Relaxed structures: Pm-3m HoMg(110) on Cmmm Ta5B6(010)

3 cells of HoMg(110) on 6 of Ta5B6(010), with [1-11] along [001]; the film is strained by +2.2% and +0.7% in the plane and −0.6% along its normal. The learned potential PET-MAD placed the film on the substrate, for up to three pairs of terminations. DFT then relaxed up to 6 Å on each side of the interface, with the rest of the substrate held and the rest of the film rigid, and the same atoms of each slab alone.

The interface (72 B, 15 Ho, 15 Mg and 60 Ta atoms), relaxed in r2SCAN+rVV10:
162
Lattice="0 6.5629 0 -9.42 0 0 0 0 48" pbc="T T F"
B -9.417 1.637 7.008
B -6.277 1.637 7.008
B -3.137 1.637 7.008
B -9.417 4.918 7.008
B -6.277 4.918 7.008
B -3.137 4.918 7.008
Ta -7.847 3.278 7.386
Ta -4.707 3.278 7.386
Ta -1.567 3.278 7.386
Ta -7.847 6.559 7.386
Ta -4.707 6.559 7.386
Ta -1.567 6.559 7.386
Ta -6.279 1.637 9.288
Ta -3.139 1.637 9.288
Ta 0.001 1.637 9.288
Ta -6.279 4.919 9.288
Ta -3.139 4.919 9.288
Ta 0.001 4.919 9.288
B -7.85 3.278 9.967
B -4.71 3.278 9.967
B -1.57 3.278 9.967
B -7.85 6.56 9.967
B -4.71 6.56 9.967
B -1.57 6.56 9.967
B -6.28 3.279 11.047
B -3.14 3.279 11.047
B 0 3.279 11.047
B -6.28 6.56 11.047
B -3.14 6.56 11.047
B 0 6.56 11.047
Ta -7.85 1.639 11.766
Ta -4.71 1.639 11.766
Ta -1.57 1.639 11.766
Ta -7.85 4.92 11.766
Ta -4.71 4.92 11.766
Ta -1.57 4.92 11.766
Ta -6.28 0 13.569
Ta -3.14 0 13.569
Ta 0 0 13.569
Ta -6.28 3.281 13.569
Ta -3.14 3.281 13.569
Ta 0 3.281 13.569
B -7.85 1.641 14.287
B -4.71 1.641 14.287
B -1.57 1.641 14.287
B -7.85 4.922 14.287
B -4.71 4.922 14.287
B -1.57 4.922 14.287
B -6.28 1.641 15.26
B -3.14 1.641 15.26
B 0 1.641 15.26
B -6.28 4.922 15.26
B -3.14 4.922 15.26
B 0 4.922 15.26
Ta -7.85 0 16.156
Ta -4.71 0 16.156
Ta -1.57 0 16.156
Ta -7.85 3.281 16.156
Ta -4.71 3.281 16.156
Ta -1.57 3.281 16.156
B -6.28 1.641 17.051
B -3.14 1.641 17.051
B 0 1.641 17.051
B -6.28 4.922 17.051
B -3.14 4.922 17.051
B 0 4.922 17.051
B -7.85 1.641 18.024
B -4.71 1.641 18.024
B -1.57 1.641 18.024
B -7.85 4.922 18.024
B -4.71 4.922 18.024
B -1.57 4.922 18.024
Ta -6.28 0 18.742
Ta -3.14 0 18.742
Ta 0 0 18.742
Ta -6.28 3.281 18.742
Ta -3.14 3.281 18.742
Ta 0 3.281 18.742
Ta -7.85 1.641 20.547
Ta -4.71 1.641 20.547
Ta -1.57 1.641 20.547
Ta -7.85 4.922 20.547
Ta -4.71 4.922 20.547
Ta -1.57 4.922 20.547
B -6.28 0 21.276
B -3.14 0 21.276
B 0 0 21.276
B -6.28 3.281 21.276
B -3.14 3.281 21.276
B 0 3.281 21.276
B -7.85 0 22.335
B -4.71 0 22.335
B -1.57 0 22.335
B -7.85 3.281 22.335
B -4.71 3.281 22.335
B -1.57 3.281 22.335
Ta -6.28 1.641 23.065
Ta -3.14 1.641 23.065
Ta 0 1.641 23.065
Ta -6.28 4.922 23.065
Ta -3.14 4.922 23.065
Ta 0 4.922 23.065
Ta -4.71 0 24.89
Ta -1.585 0.009 24.862
Ta -7.841 3.276 24.86
Ta -4.71 3.282 24.886
Ta -1.581 3.288 24.862
Ta -7.838 6.555 24.859
B -6.279 1.633 25.624
B -3.143 1.646 25.637
B -0.003 1.658 25.557
B -6.278 4.918 25.636
B -3.142 4.929 25.629
B 0.001 4.906 25.555
B -7.851 1.641 26.586
B -4.712 1.631 26.624
B -1.574 1.661 26.615
B -7.851 4.906 26.608
B -4.711 4.931 26.628
B -1.569 4.923 26.59
Ta -0.003 0.003 27.293
Ta -9.417 3.281 27.372
Ta -3.112 0.026 27.526
Ta -6.281 3.25 27.477
Ta -3.14 3.314 27.482
Ta -6.315 6.536 27.523
B -7.929 1.603 28.328
B -4.705 1.649 28.348
B -1.488 4.963 28.335
B -1.506 1.65 28.377
B -7.926 4.921 28.364
B -4.727 4.907 28.356
Ho -0.024 0.028 30.122
Mg -6.359 1.326 30.166
Mg -0.115 3.322 30.208
Mg -3.103 5.224 30.166
Ho -3.202 1.979 30.323
Ho -6.298 4.556 30.317
Mg -1.59 1.072 32.942
Ho -7.916 2.204 32.929
Mg -4.768 3.273 32.931
Mg -7.95 5.491 32.933
Ho -1.633 4.365 32.95
Ho -4.776 6.559 32.964
Mg -6.342 1.091 35.55
Ho -3.202 2.184 35.55
Mg -0.062 3.278 35.55
Ho -6.342 4.372 35.55
Mg -3.202 5.466 35.55
Ho -0.062 6.56 35.55
Mg -1.632 1.093 38.173
Mg -4.772 3.28 38.173
Mg -7.912 5.468 38.173
Ho -7.915 2.184 38.262
Ho -1.635 4.372 38.262
Ho -4.775 6.56 38.262
Ho -3.208 2.183 40.759
Ho -6.348 4.371 40.759
Ho -0.068 6.558 40.759
Mg -6.347 1.091 40.922
Mg -0.067 3.279 40.922
Mg -3.207 5.467 40.922

The strained slab of Pm-3m HoMg(110) alone (15 Ho and 15 Mg atoms), relaxed in r2SCAN+rVV10:
30
Lattice="0 6.5629 0 -9.42 0 0 0 0 24" pbc="T T F"
Mg -6.381 1.101 6.654
Mg -0.101 3.289 6.654
Mg -3.241 5.477 6.654
Ho -0.101 0.008 6.919
Ho -3.241 2.195 6.919
Ho -6.381 4.383 6.919
Ho -4.811 0.008 9.292
Ho -7.951 2.196 9.292
Ho -1.671 4.383 9.292
Mg -1.671 1.102 9.442
Mg -4.811 3.29 9.442
Mg -7.951 5.477 9.442
Ho -0.101 0.008 12.002
Mg -6.381 1.102 12.002
Ho -3.241 2.196 12.002
Mg -0.101 3.29 12.002
Ho -6.381 4.383 12.002
Mg -3.241 5.477 12.002
Mg -1.67 1.104 14.626
Mg -4.81 3.292 14.626
Mg -7.95 5.479 14.626
Ho -4.814 0.008 14.714
Ho -7.954 2.196 14.714
Ho -1.674 4.383 14.714
Ho -0.107 0.007 17.211
Ho -3.247 2.194 17.211
Ho -6.387 4.382 17.211
Mg -6.386 1.103 17.375
Mg -0.105 3.29 17.375
Mg -3.245 5.478 17.375

The interface (72 B, 15 Ho, 15 Mg and 60 Ta atoms), relaxed in r2SCAN+rVV10:
162
Lattice="0 6.5629 0 -9.42 0 0 0 0 48" pbc="T T F"
B -9.415 3.28 7.009
B -6.275 3.28 7.009
B -3.135 3.28 7.009
B -9.415 6.561 7.009
B -6.275 6.561 7.009
B -3.135 6.561 7.009
Ta -7.845 1.639 7.389
Ta -4.705 1.639 7.389
Ta -1.565 1.639 7.389
Ta -7.845 4.921 7.389
Ta -4.705 4.921 7.389
Ta -1.565 4.921 7.389
Ta -9.418 3.281 9.286
Ta -6.278 3.281 9.286
Ta -3.138 3.281 9.286
Ta -9.418 6.562 9.286
Ta -6.278 6.562 9.286
Ta -3.138 6.562 9.286
B -7.849 1.64 9.944
B -4.709 1.64 9.944
B -1.569 1.64 9.944
B -7.849 4.921 9.944
B -4.709 4.921 9.944
B -1.569 4.921 9.944
B -6.28 1.64 10.955
B -3.14 1.64 10.955
B 0 1.64 10.955
B -6.28 4.921 10.955
B -3.14 4.921 10.955
B 0 4.921 10.955
Ta -7.85 0 11.834
Ta -4.71 0 11.834
Ta -1.57 0 11.834
Ta -7.85 3.281 11.834
Ta -4.71 3.281 11.834
Ta -1.57 3.281 11.834
B -6.28 1.641 12.729
B -3.14 1.641 12.729
B 0 1.641 12.729
B -6.28 4.922 12.729
B -3.14 4.922 12.729
B 0 4.922 12.729
B -7.85 1.641 13.702
B -4.71 1.641 13.702
B -1.57 1.641 13.702
B -7.85 4.922 13.702
B -4.71 4.922 13.702
B -1.57 4.922 13.702
Ta -6.28 0 14.42
Ta -3.14 0 14.42
Ta 0 0 14.42
Ta -6.28 3.281 14.42
Ta -3.14 3.281 14.42
Ta 0 3.281 14.42
Ta -7.85 1.641 16.225
Ta -4.71 1.641 16.225
Ta -1.57 1.641 16.225
Ta -7.85 4.922 16.225
Ta -4.71 4.922 16.225
Ta -1.57 4.922 16.225
B -6.28 0 16.954
B -3.14 0 16.954
B 0 0 16.954
B -6.28 3.281 16.954
B -3.14 3.281 16.954
B 0 3.281 16.954
B -7.85 0 18.014
B -4.71 0 18.014
B -1.57 0 18.014
B -7.85 3.281 18.014
B -4.71 3.281 18.014
B -1.57 3.281 18.014
Ta -6.28 1.641 18.743
Ta -3.14 1.641 18.743
Ta 0 1.641 18.743
Ta -6.28 4.922 18.743
Ta -3.14 4.922 18.743
Ta 0 4.922 18.743
Ta -7.85 0 20.548
Ta -4.71 0 20.548
Ta -1.57 0 20.548
Ta -7.85 3.281 20.548
Ta -4.71 3.281 20.548
Ta -1.57 3.281 20.548
B -6.28 1.641 21.266
B -3.14 1.641 21.266
B 0 1.641 21.266
B -6.28 4.922 21.266
B -3.14 4.922 21.266
B 0 4.922 21.266
B -7.85 1.641 22.239
B -4.71 1.641 22.239
B -1.57 1.641 22.239
B -7.85 4.922 22.239
B -4.71 4.922 22.239
B -1.57 4.922 22.239
Ta -6.276 0.001 23.129
Ta -3.145 0.002 23.126
Ta -0.001 0.002 23.116
Ta -6.275 3.278 23.125
Ta -3.145 3.28 23.13
Ta -0.002 3.279 23.116
B -7.85 1.636 24.027
B -1.572 1.643 24.03
B -7.849 4.926 24.023
B -1.573 4.916 24.026
B -4.711 1.642 24.05
B -4.711 4.92 24.052
B -0.002 1.639 25.048
B -6.276 1.638 25.059
B -3.147 1.641 25.06
B -6.278 4.919 25.062
B -3.145 4.919 25.062
B -0.003 4.921 25.053
Ta -7.851 3.285 25.682
Ta -1.569 3.287 25.702
Ta -7.854 6.555 25.695
Ta -1.574 6.557 25.688
Ta -4.716 3.283 25.765
Ta -4.707 6.555 25.758
Ta -6.322 1.628 27.605
Ta -3.106 1.652 27.616
Ta -9.418 4.919 27.618
Ta -3.141 4.896 27.644
Ta -0.002 1.633 27.731
Ta -6.289 4.947 27.667
B -1.575 0.007 27.936
B -7.85 3.274 27.921
B -1.557 3.3 28.011
B -7.867 6.551 27.987
B -4.74 3.243 28.218
B -4.694 6.56 28.165
Mg -7.784 0.228 30.239
Mg -1.621 2.844 30.239
Mg -4.703 4.762 30.214
Ho -4.71 1.44 30.337
Ho -7.805 3.494 30.292
Ho -1.572 6.157 30.296
Ho -0.004 1.52 32.909
Mg -0.019 4.792 32.859
Mg -3.163 0.426 33.006
Mg -6.251 2.531 32.983
Ho -3.162 3.717 32.976
Ho -6.269 5.798 32.956
Mg -7.853 0.396 35.566
Ho -4.713 1.489 35.566
Mg -1.573 2.583 35.566
Ho -7.853 3.677 35.566
Mg -4.713 4.771 35.566
Ho -1.573 5.865 35.566
Mg -3.143 0.398 38.189
Mg -6.283 2.585 38.189
Mg -0.003 4.773 38.189
Ho -0.006 1.489 38.278
Ho -3.146 3.677 38.278
Ho -6.286 5.865 38.278
Ho -4.719 1.488 40.775
Ho -7.859 3.676 40.775
Ho -1.579 5.863 40.775
Mg -7.858 0.396 40.938
Mg -1.578 2.584 40.938
Mg -4.718 4.771 40.938

The interface (72 B, 15 Ho, 15 Mg and 60 Ta atoms), relaxed in r2SCAN+rVV10:
162
Lattice="0 6.5629 0 -9.42 0 0 0 0 48" pbc="T T F"
B -7.849 1.64 6.843
B -4.709 1.64 6.843
B -1.569 1.64 6.843
B -7.849 4.921 6.843
B -4.709 4.921 6.843
B -1.569 4.921 6.843
Ta -6.281 3.278 7.584
Ta -3.141 3.278 7.584
Ta -0.001 3.278 7.584
Ta -6.281 6.559 7.584
Ta -3.141 6.559 7.584
Ta -0.001 6.559 7.584
B -7.852 1.637 8.558
B -4.712 1.637 8.558
B -1.572 1.637 8.558
B -7.852 4.919 8.558
B -4.712 4.919 8.558
B -1.572 4.919 8.558
B -6.283 1.639 9.513
B -3.143 1.639 9.513
B -0.003 1.639 9.513
B -6.283 4.921 9.513
B -3.143 4.921 9.513
B -0.003 4.921 9.513
Ta -7.851 3.28 10.237
Ta -4.711 3.28 10.237
Ta -1.571 3.28 10.237
Ta -7.851 6.561 10.237
Ta -4.711 6.561 10.237
Ta -1.571 6.561 10.237
Ta -6.28 1.641 12.048
Ta -3.14 1.641 12.048
Ta 0 1.641 12.048
Ta -6.28 4.922 12.048
Ta -3.14 4.922 12.048
Ta 0 4.922 12.048
B -7.85 0 12.778
B -4.71 0 12.778
B -1.57 0 12.778
B -7.85 3.281 12.778
B -4.71 3.281 12.778
B -1.57 3.281 12.778
B -6.28 0 13.837
B -3.14 0 13.837
B 0 0 13.837
B -6.28 3.281 13.837
B -3.14 3.281 13.837
B 0 3.281 13.837
Ta -7.85 1.641 14.566
Ta -4.71 1.641 14.566
Ta -1.57 1.641 14.566
Ta -7.85 4.922 14.566
Ta -4.71 4.922 14.566
Ta -1.57 4.922 14.566
Ta -6.28 0 16.371
Ta -3.14 0 16.371
Ta 0 0 16.371
Ta -6.28 3.281 16.371
Ta -3.14 3.281 16.371
Ta 0 3.281 16.371
B -7.85 1.641 17.09
B -4.71 1.641 17.09
B -1.57 1.641 17.09
B -7.85 4.922 17.09
B -4.71 4.922 17.09
B -1.57 4.922 17.09
B -6.28 1.641 18.062
B -3.14 1.641 18.062
B 0 1.641 18.062
B -6.28 4.922 18.062
B -3.14 4.922 18.062
B 0 4.922 18.062
Ta -7.85 0 18.958
Ta -4.71 0 18.958
Ta -1.57 0 18.958
Ta -7.85 3.281 18.958
Ta -4.71 3.281 18.958
Ta -1.57 3.281 18.958
B -6.28 1.641 19.853
B -3.14 1.641 19.853
B 0 1.641 19.853
B -6.28 4.922 19.853
B -3.14 4.922 19.853
B 0 4.922 19.853
B -7.85 1.641 20.826
B -4.71 1.641 20.826
B -1.57 1.641 20.826
B -7.85 4.922 20.826
B -4.71 4.922 20.826
B -1.57 4.922 20.826
Ta -6.28 0 21.544
Ta -3.14 0 21.544
Ta 0 0 21.544
Ta -6.28 3.281 21.544
Ta -3.14 3.281 21.544
Ta 0 3.281 21.544
Ta -1.57 1.639 23.341
Ta -1.571 4.923 23.342
Ta -7.844 1.639 23.357
Ta -4.717 1.641 23.354
Ta -7.843 4.92 23.353
Ta -4.717 4.922 23.357
B -9.418 0.003 24.06
B -6.28 3.281 24.1
B -3.142 3.283 24.064
B 0.001 3.278 24.063
B -6.28 6.561 24.099
B -3.143 6.558 24.062
B -1.571 -0.001 25.176
B -7.841 3.278 25.188
B -4.72 3.282 25.189
B -1.571 3.28 25.172
B -7.845 6.561 25.191
B -4.717 6.561 25.191
Ta -9.418 1.636 25.827
Ta -3.146 1.636 25.816
Ta -9.417 4.925 25.813
Ta -3.144 4.924 25.831
Ta -6.275 1.635 25.902
Ta -6.286 4.923 25.904
Ta -7.889 3.269 27.729
Ta -4.674 3.292 27.733
Ta -7.862 0.021 27.77
Ta -1.571 3.279 27.846
Ta -4.703 6.537 27.76
Ta -1.57 6.561 27.77
B -3.144 1.645 28.068
B -0.016 1.627 28.125
B -3.125 4.939 28.136
B 0.001 4.915 28.061
B -6.258 1.647 28.325
B -6.307 4.896 28.343
Mg -6.279 6.495 30.338
Ho -3.157 1.297 30.439
Mg -9.369 1.921 30.379
Mg -3.192 4.548 30.379
Ho -9.393 5.18 30.437
Ho -6.283 3.197 30.486
Ho -1.579 3.223 33.049
Mg -1.586 6.501 32.995
Ho -7.843 0.966 33.098
Mg -4.737 2.147 33.138
Mg -7.837 4.256 33.131
Ho -4.738 5.434 33.106
Ho -3.149 1.019 35.703
Mg -0.009 2.112 35.703
Ho -6.289 3.206 35.703
Mg -3.149 4.3 35.703
Ho -0.009 5.394 35.703
Mg -6.289 6.488 35.703
Mg -4.719 2.115 38.326
Mg -7.859 4.302 38.326
Mg -1.579 6.49 38.326
Ho -7.862 1.019 38.415
Ho -1.582 3.206 38.415
Ho -4.722 5.394 38.415
Ho -3.155 1.017 40.912
Ho -6.295 3.205 40.912
Ho -0.015 5.392 40.912
Mg -0.014 2.113 41.075
Mg -3.154 4.301 41.075
Mg -6.294 6.488 41.075
